Relaxed surfaces of Tl3Pd5 (Pmma)

Miller indices refer to the conventional cell with roughly a = 5.7 Å, b = 13.3 Å, c = 7.8 Å. A slab's termination, or an adsorbate's site, needn't be the most stable one. Unless it was free, the lattice is the bulk crystal's, which may come from another functional.

A (010) slab (20 Pd and 12 Tl atoms), relaxed in r2SCAN with the first 10 atoms held:
32
Lattice="5.66 0 0 0 7.8308 0 0 0 25.5308" pbc="T T F"
Pd 0 0 11.659
Pd 2.83 0 11.659
Tl 1.415 2.429 11.659
Pd 4.245 2.618 11.659
Pd 1.415 5.212 11.659
Tl 4.245 5.402 11.659
Pd 0 3.915 13.784
Pd 2.83 3.915 13.784
Tl 4.245 1.048 13.89
Tl 1.415 6.783 13.89
Pd 0 0 7.327
Pd 2.83 0 7.327
Tl 1.415 2.415 7.322
Tl 4.245 5.416 7.322
Pd 4.245 2.647 7.37
Pd 1.415 5.184 7.37
Tl 4.245 1.022 9.471
Pd 0 3.915 9.49
Pd 2.83 3.915 9.49
Tl 1.415 6.809 9.471
Tl 1.415 2.455 15.762
Tl 4.245 5.376 15.762
Pd 4.245 2.633 16.044
Pd 1.415 5.198 16.044
Pd 0 0 16.139
Pd 2.83 0 16.139
Pd 0 3.915 18.116
Pd 2.83 3.915 18.116
Pd 1.415 1.364 18.277
Pd 4.245 6.467 18.277
Tl 4.245 1.435 18.592
Tl 1.415 6.396 18.592

A (010) slab (20 Pd and 12 Tl atoms), relaxed in r2SCAN with the first 12 atoms held:
32
Lattice="5.66 0 0 0 7.8308 0 0 0 25.6179" pbc="T T F"
Tl 1.415 2.423 11.294
Tl 4.245 5.408 11.294
Pd 4.245 2.723 11.583
Pd 1.415 5.108 11.583
Pd 0 0 11.659
Pd 2.83 0 11.659
Tl 4.245 1.307 13.872
Pd 1.415 1.455 13.872
Pd 0 3.915 13.872
Pd 2.83 3.915 13.872
Pd 4.245 6.376 13.872
Tl 1.415 6.524 13.872
Tl 1.415 2.421 7.161
Tl 4.245 5.41 7.161
Pd 0 0 7.266
Pd 2.83 0 7.266
Pd 4.245 2.588 7.265
Pd 1.415 5.243 7.265
Pd 0 3.915 9.311
Pd 2.83 3.915 9.311
Tl 4.245 1.006 9.44
Tl 1.415 6.825 9.44
Pd 0 0 16.118
Pd 2.83 0 16.118
Pd 4.245 2.755 16.115
Pd 1.415 5.076 16.115
Tl 1.415 2.37 16.461
Tl 4.245 5.461 16.461
Pd 0 3.915 18.294
Pd 2.83 3.915 18.294
Tl 4.245 1.29 18.493
Tl 1.415 6.541 18.493

A (011) slab (40 Pd and 24 Tl atoms), relaxed in r2SCAN:
64
Lattice="5.66 0 0 0 15.4712 0 0 0 26.3375" pbc="T T F"
Tl 1.415 5.213 7.118
Tl 4.245 2.417 7.344
Pd 1.415 2.533 7.649
Pd 0.014 7.67 7.633
Pd 2.816 7.67 7.633
Pd 1.415 10.192 7.633
Tl 1.415 13.028 7.601
Pd 4.245 5.103 7.668
Tl 4.245 10.057 7.659
Pd 0.022 15.453 7.677
Pd 2.808 15.453 7.677
Tl 4.245 13.951 9.512
Pd 1.415 6.281 9.671
Pd 0.005 11.529 9.706
Pd 2.825 11.529 9.706
Pd 0.001 3.74 9.789
Pd 2.829 3.74 9.789
Tl 4.245 6.717 9.823
Tl 1.415 0.892 9.877
Pd 4.245 1.199 9.892
Tl 1.415 9.029 10.058
Tl 4.245 10.125 11.746
Pd 4.245 4.971 11.912
Tl 1.415 12.755 11.854
Pd 4.245 12.837 11.994
Pd 1.415 2.413 12.063
Tl 1.415 5.105 12.062
Pd 2.832 7.663 12.066
Pd 5.658 7.663 12.066
Pd 0.003 15.315 12.125
Pd 2.827 15.315 12.125
Tl 4.245 2.273 12.373
Tl 1.415 9.235 13.965
Pd 2.833 11.664 14.213
Pd 5.657 11.664 14.213
Pd 0.002 3.844 14.271
Pd 2.828 3.844 14.271
Tl 4.245 6.403 14.275
Pd 4.245 9.094 14.274
Pd 1.415 14.142 14.343
Pd 1.415 6.536 14.426
Tl 4.245 14.223 14.483
Tl 1.415 1.383 14.592
Tl 4.245 2.478 16.279
Pd 1.415 10.308 16.446
Tl 1.415 4.791 16.514
Pd 2.831 7.767 16.549
Pd 5.659 7.767 16.549
Tl 4.245 10.616 16.461
Pd 2.835 15.45 16.631
Pd 5.655 15.45 16.631
Pd 4.245 5.227 16.666
Tl 1.415 13.028 16.825
Pd 4.245 1.316 18.705
Tl 1.415 1.451 18.678
Pd 2.844 3.838 18.705
Pd 5.646 3.838 18.705
Pd 1.415 6.405 18.67
Pd 4.245 8.975 18.689
Pd 2.852 11.526 18.66
Pd 5.638 11.526 18.66
Tl 4.245 13.951 18.736
Tl 1.415 9.09 18.993
Tl 4.245 6.294 19.219

A (001) slab (40 Pd and 24 Tl atoms), relaxed in r2SCAN with the first 26 atoms held:
64
Lattice="5.66 0 0 0 13.3431 0 0 0 29.8024" pbc="T T F"
Pd 0 2.125 12.163
Pd 2.83 2.125 12.163
Pd 0 6.672 12.163
Pd 2.83 6.672 12.163
Pd 0 11.218 12.163
Pd 2.83 11.218 12.163
Pd 1.415 4.383 13.356
Pd 1.415 8.96 13.356
Pd 1.415 0 13.46
Tl 4.245 0 13.65
Tl 4.245 4.094 13.656
Tl 4.245 9.249 13.656
Pd 4.245 6.672 14.624
Tl 1.415 6.672 14.772
Tl 1.415 2.23 15.031
Tl 1.415 11.113 15.031
Pd 0 0 16.079
Pd 2.83 0 16.079
Pd 0 4.459 16.079
Pd 2.83 4.459 16.079
Pd 0 8.884 16.079
Pd 2.83 8.884 16.079
Tl 4.245 2.23 17.127
Tl 4.245 11.113 17.127
Tl 4.245 6.672 17.386
Pd 1.415 6.672 17.533
Tl 1.415 2.238 7.372
Tl 1.415 11.105 7.372
Pd 0.012 0 8.318
Pd 2.818 0 8.318
Pd 0.016 4.406 8.384
Pd 2.814 4.406 8.384
Pd 0.016 8.937 8.384
Pd 2.814 8.937 8.384
Tl 4.245 6.672 9.242
Tl 4.245 2.232 9.333
Tl 4.245 11.111 9.333
Pd 1.415 6.672 9.482
Tl 1.415 0 10.71
Tl 1.415 4.196 10.732
Tl 1.415 9.147 10.732
Pd 4.245 0 10.884
Pd 4.245 4.468 10.964
Pd 4.245 8.875 10.964
Tl 1.415 0 18.488
Tl 1.415 4.06 18.482
Tl 1.415 9.283 18.482
Pd 4.245 0 18.697
Pd 4.245 4.373 18.862
Pd 4.245 8.97 18.862
Pd 0.014 6.672 19.95
Pd 2.816 6.672 19.95
Pd 0.002 2.127 20.05
Pd 2.828 2.127 20.05
Pd 0.002 11.216 20.05
Pd 2.828 11.216 20.05
Pd 1.415 4.386 21.139
Pd 1.415 8.957 21.139
Pd 1.415 0 21.184
Tl 4.245 0 21.577
Tl 4.245 4.02 21.625
Tl 4.245 9.323 21.625
Pd 4.245 6.672 22.284
Tl 1.415 6.672 22.613

A (012) slab (60 Pd and 36 Tl atoms), relaxed in r2SCAN with the first 39 atoms held:
96
Lattice="5.66 0 0 0 27.8114 0 0 0 26.1326" pbc="T T F"
Tl 1.415 16.853 10.957
Tl 1.415 0.684 11.164
Pd 1.415 10.035 11.212
Pd 4.245 0.737 11.346
Pd 0 19.287 11.335
Pd 2.83 19.287 11.335
Tl 4.245 10.397 11.419
Pd 0 3.142 11.992
Pd 2.83 3.142 11.992
Tl 4.245 21.778 11.966
Pd 1.415 21.819 12.108
Tl 1.415 12.573 12.213
Tl 1.415 24.565 12.311
Pd 1.415 5.644 12.5
Pd 0 15.008 12.591
Pd 2.83 15.008 12.591
Pd 4.245 24.372 12.681
Tl 4.245 5.451 12.87
Tl 4.245 17.443 12.968
Pd 4.245 8.197 13.073
Tl 1.415 8.238 13.215
Pd 0 26.875 13.189
Pd 2.83 26.875 13.189
Pd 1.415 1.468 13.835
Pd 0 10.729 13.846
Pd 2.83 10.729 13.846
Tl 1.415 19.619 13.762
Tl 4.245 1.521 14.017
Pd 4.245 19.981 13.969
Tl 4.245 13.163 14.224
Pd 0 22.512 14.469
Pd 2.83 22.512 14.469
Tl 1.415 4.05 14.714
Tl 1.415 15.692 14.921
Pd 1.415 25.044 14.969
Pd 0 6.484 15.092
Pd 2.83 6.484 15.092
Pd 4.245 15.745 15.103
Tl 4.245 25.406 15.176
Tl 1.415 1.963 7.358
Tl 1.415 13.517 7.381
Pd 0.008 4.338 7.734
Pd 2.822 4.338 7.734
Pd 4.245 13.638 7.749
Tl 4.245 6.79 7.977
Pd 1.415 6.802 8.325
Tl 1.415 9.519 8.483
Pd 0.02 15.972 8.452
Pd 2.81 15.972 8.452
Tl 1.415 25.389 8.627
Tl 4.245 18.293 8.787
Pd 0.016 0.02 8.869
Pd 2.814 0.02 8.869
Pd 4.245 9.316 8.945
Pd 1.415 18.48 8.851
Tl 4.245 2.445 9.216
Tl 1.415 21.178 9.256
Pd 2.838 11.811 9.367
Pd 5.652 11.811 9.367
Pd 4.245 20.971 9.383
Tl 1.415 4.674 10.057
Pd 1.415 14.213 10.116
Pd 2.841 23.474 10.117
Pd 5.649 23.474 10.117
Pd 4.245 5.032 10.194
Tl 4.245 14.296 10.332
Tl 4.245 25.936 10.415
Pd 2.832 7.52 10.692
Pd 5.658 7.52 10.692
Tl 4.245 9.032 15.672
Pd 1.415 9.009 15.802
Pd 0 18.199 15.805
Pd 2.83 18.199 15.805
Tl 1.415 11.81 16.016
Tl 1.415 27.605 16.001
Pd 1.415 20.708 16.231
Pd 2.852 2.215 16.31
Pd 5.638 2.215 16.31
Pd 4.245 11.655 16.434
Tl 4.245 20.507 16.69
Tl 4.245 4.602 16.804
Pd 4.245 23.226 16.832
Pd 2.837 14.077 17.028
Pd 5.653 14.077 17.028
Tl 1.415 23.252 17.159
Pd 1.415 16.459 17.483
Pd 2.831 25.699 17.479
Pd 5.659 25.699 17.479
Pd 4.245 7.225 17.612
Tl 4.245 0.273 17.841
Tl 4.245 16.525 17.839
Tl 1.415 7.257 17.974
Pd 2.842 9.802 18.067
Pd 5.648 9.802 18.067
Pd 1.415 12.188 18.64
Tl 4.245 12.314 19.109

A (031) slab (60 Pd and 36 Tl atoms), relaxed in r2SCAN:
96
Lattice="5.66 0 0 0 27.0171 0 0 0 25.1425" pbc="T T F"
Tl 4.245 6.514 7.196
Tl 4.245 15.805 7.192
Tl 4.245 2.003 7.283
Tl 4.245 24.793 7.366
Pd 1.415 2.032 7.515
Pd 1.415 11.103 7.555
Tl 4.245 11.155 7.624
Pd 1.415 24.799 7.65
Pd 1.415 20.144 7.669
Tl 4.245 20.194 7.789
Pd 2.854 8.899 8.588
Pd 5.636 8.899 8.588
Pd 2.834 13.404 8.614
Pd 5.656 13.404 8.614
Pd 2.861 4.25 8.738
Pd 5.629 4.25 8.738
Pd 2.834 17.934 8.73
Pd 5.656 17.934 8.73
Pd 2.838 22.505 8.706
Pd 5.652 22.505 8.706
Pd 0.003 26.912 8.809
Pd 2.827 26.912 8.809
Tl 1.415 6.594 9.27
Tl 1.415 15.548 9.731
Pd 4.245 15.677 9.933
Pd 4.245 6.695 9.958
Pd 4.245 2.031 10.061
Tl 1.415 2.155 10.144
Tl 1.415 11.419 10.145
Tl 1.415 20.585 10.232
Pd 4.245 24.765 10.157
Tl 1.415 24.354 10.299
Pd 1.415 8.741 11.047
Tl 4.245 13.182 11.021
Tl 4.245 9.135 11.112
Pd 1.415 17.961 11.17
Tl 4.245 22.274 11.21
Pd 1.415 4.659 11.255
Tl 4.245 18.127 11.281
Tl 4.245 4.433 11.383
Pd 1.415 26.807 11.431
Tl 4.245 26.92 11.799
Pd 0.007 15.788 12.396
Pd 2.823 15.788 12.396
Pd 2.847 11.169 12.488
Pd 5.643 11.169 12.488
Pd 0 6.699 12.571
Pd 2.83 6.699 12.571
Pd 0 20.208 12.571
Pd 2.83 20.208 12.571
Pd 0.017 2.23 12.655
Pd 2.813 2.23 12.655
Pd 2.837 24.628 12.747
Pd 5.653 24.628 12.747
Tl 1.415 13.496 13.343
Pd 4.245 13.609 13.711
Tl 1.415 8.966 13.759
Pd 4.245 8.74 13.887
Tl 1.415 18.142 13.932
Tl 1.415 22.289 13.861
Tl 1.415 4.264 14.03
Pd 4.245 22.455 13.972
Tl 1.415 0.217 14.121
Pd 4.245 4.658 14.095
Tl 4.245 16.062 14.844
Tl 4.245 19.831 14.911
Tl 4.245 1.98 14.997
Tl 4.245 11.244 14.998
Pd 1.415 15.651 14.986
Pd 1.415 11.368 15.082
Pd 1.415 6.704 15.185
Pd 1.415 24.739 15.209
Tl 4.245 24.868 15.411
Tl 4.245 6.805 15.872
Pd 2.833 13.504 16.334
Pd 5.657 13.504 16.334
Pd 0.031 9.149 16.405
Pd 2.799 9.149 16.405
Pd 0.008 17.911 16.436
Pd 2.822 17.911 16.436
Pd 0.004 22.482 16.413
Pd 2.826 22.482 16.413
Pd 0.004 27.012 16.528
Pd 2.826 27.012 16.528
Pd 0.024 4.5 16.554
Pd 2.806 4.5 16.554
Tl 1.415 20.222 17.353
Tl 1.415 2.244 17.519
Pd 4.245 15.617 17.493
Pd 4.245 20.272 17.474
Pd 4.245 2.296 17.587
Pd 4.245 11.367 17.627
Tl 1.415 15.623 17.776
Tl 1.415 6.885 17.946
Tl 1.415 11.396 17.859
Tl 1.415 24.611 17.95

A (021) slab (60 Pd and 36 Tl atoms), relaxed in r2SCAN with the first 53 atoms held:
96
Lattice="5.66 0 0 0 20.5748 0 0 0 30.7907" pbc="T T F"
Tl 4.245 5.322 11.581
Pd 1.415 5.434 11.676
Pd 0 18.973 11.654
Pd 2.83 18.973 11.654
Tl 1.415 12.37 11.751
Pd 1.415 9.699 12.303
Tl 4.245 10.115 12.278
Tl 1.415 16.463 12.308
Pd 0 2.892 12.417
Pd 2.83 2.892 12.417
Pd 4.245 16.607 12.431
Tl 4.245 13.965 13.11
Pd 0 7.307 13.272
Pd 2.83 7.307 13.272
Tl 1.415 0.649 13.434
Pd 0 11.722 14.127
Pd 2.83 11.722 14.127
Pd 1.415 18.582 14.113
Pd 4.245 4.915 14.241
Tl 4.245 18.726 14.236
Tl 1.415 4.499 14.266
Tl 4.245 2.244 14.793
Pd 4.245 9.18 14.868
Pd 0 16.216 14.89
Pd 2.83 16.216 14.89
Tl 1.415 9.292 14.964
Tl 1.415 13.803 15.421
Pd 0 0 15.811
Pd 2.83 0 15.811
Pd 1.415 6.731 15.787
Pd 4.245 13.844 15.836
Tl 4.245 6.772 16.202
Pd 0 4.359 16.733
Pd 2.83 4.359 16.733
Tl 4.245 11.282 16.659
Pd 1.415 11.395 16.755
Tl 1.415 18.331 16.83
Tl 1.415 1.849 17.386
Pd 1.415 15.659 17.382
Tl 4.245 16.075 17.357
Pd 4.245 1.993 17.509
Pd 0 8.853 17.495
Pd 2.83 8.853 17.495
Tl 4.245 19.926 18.189
Pd 0 13.268 18.351
Pd 2.83 13.268 18.351
Tl 1.415 6.61 18.512
Pd 1.415 3.968 19.192
Pd 0 17.683 19.206
Pd 2.83 17.683 19.206
Tl 4.245 4.112 19.315
Tl 1.415 10.46 19.344
Pd 4.245 10.876 19.319
Tl 4.245 3.776 7.154
Pd 1.415 3.756 7.409
Tl 4.245 8.139 8.003
Pd 2.838 1.387 8.346
Pd 5.652 1.387 8.346
Tl 1.415 19.42 8.661
Pd 2.844 5.694 9.051
Pd 5.646 5.694 9.051
Pd 4.245 19.578 9.13
Pd 1.415 12.622 9.155
Tl 4.245 12.627 9.227
Tl 4.245 16.932 9.674
Pd 2.839 10.244 9.815
Pd 5.651 10.244 9.815
Pd 4.245 3.253 9.862
Tl 1.415 3.296 9.985
Tl 1.415 7.827 10.234
Pd 1.415 0.678 10.736
Pd 2.838 14.616 10.714
Pd 5.652 14.616 10.714
Pd 4.245 7.871 10.769
Tl 4.245 0.798 11.143
Tl 4.245 8.108 19.753
Pd 2.839 1.536 19.945
Pd 5.651 1.536 19.945
Tl 1.415 15.242 19.985
Pd 4.245 15.15 19.953
Pd 4.245 19.692 20.837
Tl 1.415 19.885 20.773
Pd 0.015 5.928 20.884
Pd 2.815 5.928 20.884
Pd 1.415 12.683 20.851
Tl 4.245 12.705 21.345
Pd 1.415 17.311 21.746
Pd 0.014 10.314 21.804
Pd 2.816 10.314 21.804
Tl 1.415 3.355 21.891
Tl 4.245 17.22 22.049
Tl 1.415 7.918 22.342
Pd 4.245 7.954 22.365
Pd 0.037 14.826 22.389
Pd 2.792 14.826 22.389
Tl 1.415 12.369 23.601
